Relaxed surfaces of CdTb2S4 (Fd-3m)

Miller indices refer to the conventional cell with roughly a = 11.3 Å. A slab's termination, or an adsorbate's site, needn't be the most stable one. Unless it was free, the lattice is the bulk crystal's, which may come from another functional.

A (100) slab (8 Cd, 32 S and 16 Tb atoms), relaxed in r2SCAN with the first 26 atoms held:
56
Lattice="7.9772 0 0 0 15.9543 0 0 0 26.6614" pbc="T T F"
S 3.989 0.105 11.846
S 3.989 3.883 11.846
S 3.989 8.082 11.846
S 3.989 11.861 11.846
Tb 1.994 1.994 11.921
Tb 5.983 1.994 11.921
Tb 1.994 9.971 11.921
Tb 5.983 9.971 11.921
S 0 0.105 11.995
S 0 3.883 11.995
S 0 8.082 11.995
S 0 11.861 11.995
Cd 3.989 5.983 13.331
Cd 3.989 13.96 13.331
Tb 0 0 14.741
S 1.889 1.994 14.666
S 6.088 1.994 14.666
Tb 0 3.989 14.741
Tb 0 7.977 14.741
S 1.889 9.971 14.666
S 6.088 9.971 14.666
Tb 0 11.966 14.741
S 1.889 5.983 14.815
S 6.088 5.983 14.815
S 1.889 13.96 14.815
S 6.088 13.96 14.815
S 2.108 6.024 8.882
S 5.869 6.024 8.882
S 2.108 13.919 8.882
S 5.869 13.919 8.882
Cd 0 1.994 8.999
S 2.334 1.994 9.072
S 5.643 1.994 9.072
Tb 3.989 4.296 9.248
Tb 3.989 8.047 9.213
S 2.157 9.971 9.217
S 5.82 9.971 9.217
Tb 3.989 11.896 9.213
Tb 3.989 15.646 9.248
Cd 0 6.223 10.256
Cd 0 13.72 10.256
Cd 3.989 9.971 16.251
Cd 3.989 1.994 16.391
Tb 2.122 6.123 17.429
Tb 5.855 6.123 17.429
S 0 7.725 17.444
S 0 12.218 17.444
Tb 2.122 13.82 17.429
Tb 5.855 13.82 17.429
S 0 4.299 17.593
S 0 15.644 17.593
S 3.989 4.16 17.698
S 3.989 15.783 17.698
Cd 0 1.994 17.779
S 3.989 7.928 17.784
S 3.989 12.015 17.784

A (111) slab (8 Cd, 32 S and 16 Tb atoms), relaxed in r2SCAN:
56
Lattice="7.9772 0 0 0 13.8168 0 0 0 28.4066" pbc="T T F"
Tb 5.983 3.359 8.069
S 1.994 8.221 9.165
S 0.197 11.487 9.219
S 3.792 11.487 9.219
S 4.101 4.466 9.324
S 7.865 4.466 9.324
S 5.983 1.247 9.391
S 5.983 7.978 9.455
S 1.994 1.245 9.58
Cd 1.994 5.887 9.576
Cd 5.983 12.351 9.596
Tb 0.009 9.247 10.711
Tb 3.98 9.247 10.711
Tb 1.994 12.654 10.819
Tb 5.983 5.856 11.012
Tb 0.06 2.216 11.106
Tb 3.929 2.216 11.106
S 1.994 10.337 12.329
S 5.983 3.479 12.436
S 5.983 10.304 12.409
S 4.05 6.997 12.481
S 7.916 6.997 12.481
S 1.994 3.345 12.634
S 0.093 13.814 12.599
S 3.896 13.814 12.599
Cd 1.994 5.807 13.459
Cd 5.983 12.603 13.573
Tb 5.983 8.2 14.096
Tb 1.994 1.012 14.311
Cd 1.994 10.425 14.834
Cd 5.983 3.404 14.948
S 5.983 5.866 15.772
S 4.081 9.214 15.807
S 7.884 9.214 15.807
S 0.061 2.214 15.926
S 3.927 2.214 15.926
S 1.994 5.732 15.971
S 1.994 12.724 15.998
S 5.983 12.691 16.078
Tb 4.049 6.995 17.3
Tb 7.917 6.995 17.3
Tb 1.994 3.355 17.395
Tb 5.983 10.375 17.588
Tb 3.998 13.781 17.696
Tb 7.968 13.781 17.696
Cd 5.983 3.324 18.831
S 5.983 7.966 18.827
Cd 1.994 10.677 18.81
S 1.994 1.233 18.952
S 1.994 7.965 19.015
S 0.112 4.745 19.082
S 3.876 4.745 19.082
S 5.983 0.99 19.242
S 4.186 11.542 19.188
S 7.78 11.542 19.188
Tb 1.994 5.853 20.337

A (100) slab (4 Cd, 16 S and 8 Tb atoms), relaxed in r2SCAN with the first 14 atoms held:
28
Lattice="7.9772 0 0 0 7.9772 0 0 0 25.3256" pbc="T T F"
Cd 1.994 0 10.51
S 4.094 3.989 11.846
S 7.872 3.989 11.846
Tb 5.983 1.994 11.921
Tb 5.983 5.983 11.921
S 4.094 0 11.995
S 7.872 0 11.995
Cd 1.994 3.989 13.331
Tb 0 0 14.741
Tb 3.989 0 14.741
S 5.983 1.889 14.666
S 5.983 6.088 14.666
S 1.994 1.889 14.815
S 1.994 6.088 14.815
S 1.994 2.074 8.928
S 1.994 5.903 8.928
S 5.983 2.334 8.978
S 5.983 5.643 8.978
Cd 5.983 0 9.117
Tb 0.203 3.989 9.277
Tb 3.786 3.989 9.277
Cd 5.983 3.989 16.541
S 0.176 0 17.37
S 3.813 0 17.37
Tb 1.994 2.009 17.464
Tb 1.994 5.968 17.464
S 0.184 3.989 17.703
S 3.804 3.989 17.703

A (311) slab (6 Cd, 24 S and 12 Tb atoms), relaxed in r2SCAN with the first 18 atoms held:
42
Lattice="7.9772 0 0 -3.9886 13.2286 0 0 0 25.5844" pbc="T T F"
S 1.994 1.931 11.136
S 0.105 8.45 11.091
S 3.883 8.45 11.091
S 5.983 1.867 11.271
Cd -1.994 12.627 11.584
Tb 0 3.608 12.009
Tb 3.989 3.608 12.009
Tb 1.994 10.222 12.009
Cd -1.994 7.817 12.434
S 1.994 5.348 12.747
S 5.983 5.285 12.882
S 0.105 11.994 12.927
S 3.883 11.994 12.927
Tb 5.983 0.601 13.71
S -0.105 2.437 14.493
S 4.094 2.437 14.493
S 1.994 9.146 14.538
S -1.994 9.083 14.672
S 3.818 1.378 7.45
S -2.013 8.119 7.593
S 2.004 8.054 7.975
Tb 2.296 2.934 8.712
Tb -0.059 9.619 8.726
Tb 4.049 9.644 8.749
Cd 6.124 5.991 8.754
Cd 5.053 0.478 9.321
S -1.973 11.418 9.327
S 0.181 4.654 9.367
S 1.965 11.361 9.432
S 3.96 4.813 9.499
Tb 1.986 6.64 10.247
Cd 1.809 6.621 15.129
Cd 2.003 1.26 15.198
Tb -0.013 10.943 15.345
Tb 5.988 4.308 15.373
Tb 3.965 10.843 15.679
S 1.925 12.564 16.06
S 3.922 5.71 16.247
S -0.283 6.008 16.449
S -1.946 12.439 16.42
Tb 5.549 7.636 16.843
S 4.303 9.551 17.893

A (310) slab (12 Cd, 48 S and 24 Tb atoms), relaxed in r2SCAN with the first 28 atoms held:
84
Lattice="11.2814 0 0 0 17.8375 0 0 0 25.3318" pbc="T T F"
Tb 0 5.351 11.305
S 8.535 5.445 11.257
Tb 5.641 14.27 11.305
S 8.387 14.364 11.257
S 2.746 5.257 11.352
S 2.895 14.176 11.352
S 11.207 7.98 12.102
S 5.715 16.899 12.102
Cd 7.051 3.567 12.196
Tb 8.461 8.027 12.196
Cd 9.871 12.486 12.196
Tb 8.461 16.946 12.196
S 5.715 8.074 12.291
S 11.207 16.993 12.291
S 2.746 1.878 13.041
S 2.895 10.797 13.041
S 8.535 1.69 13.135
Tb 0 1.784 13.088
S 8.387 10.608 13.135
Tb 5.641 10.702 13.088
S 0.074 4.412 13.886
S 5.566 13.331 13.886
Cd 4.231 0 13.98
Tb 2.82 4.459 13.98
Cd 1.41 8.919 13.98
Tb 2.82 13.378 13.98
S 5.566 4.506 14.074
S 0.074 13.425 14.074
S 8.219 3.797 7.522
S 8.704 12.715 7.522
S 3.195 3.318 7.699
S 2.445 12.237 7.699
Tb 5.576 4.021 8.108
Tb 0.065 12.94 8.108
S 5.838 6.54 8.561
S 11.084 15.458 8.561
Tb 8.497 6.227 8.712
Tb 8.425 15.146 8.712
S 11.146 6.335 8.804
S 5.776 15.254 8.804
Cd 9.255 2.24 9.098
Cd 7.667 11.159 9.098
S 2.875 0.087 9.501
S 2.766 9.006 9.501
Tb 0.182 8.823 9.636
S 8.654 8.891 9.556
Tb 5.459 17.742 9.636
S 8.268 17.81 9.556
Tb 2.751 2.656 10.145
Tb 2.89 11.575 10.145
S 5.578 2.619 10.371
Cd 4.173 7.162 10.355
S 0.063 11.537 10.371
Cd 1.468 16.081 10.355
S 11.258 2.721 10.533
S 5.664 11.64 10.533
S 8.36 7.263 14.883
S 8.562 16.182 14.883
S 2.836 7.032 14.98
Tb 5.613 7.166 14.963
S 2.805 15.951 14.98
Tb 0.028 16.085 14.963
Tb 8.266 0.983 15.645
Tb 8.656 9.902 15.645
S 11.068 0.893 15.772
Cd 9.684 5.363 15.826
S 5.854 9.812 15.772
Cd 7.238 14.282 15.826
S 5.64 0.907 15.967
S 0.001 9.826 15.967
Tb 5.697 3.565 16.512
Tb 11.225 12.483 16.512
S 2.954 3.505 16.577
S 2.686 12.423 16.577
Cd 0.383 3.116 16.71
Cd 5.258 12.035 16.71
S 8.328 3.379 16.782
S 8.594 12.298 16.782
Tb 2.632 5.977 17.338
Tb 3.009 14.896 17.338
S 5.274 6.084 17.482
S 0.367 15.002 17.482
S 0.041 5.337 17.794
S 5.599 14.255 17.794
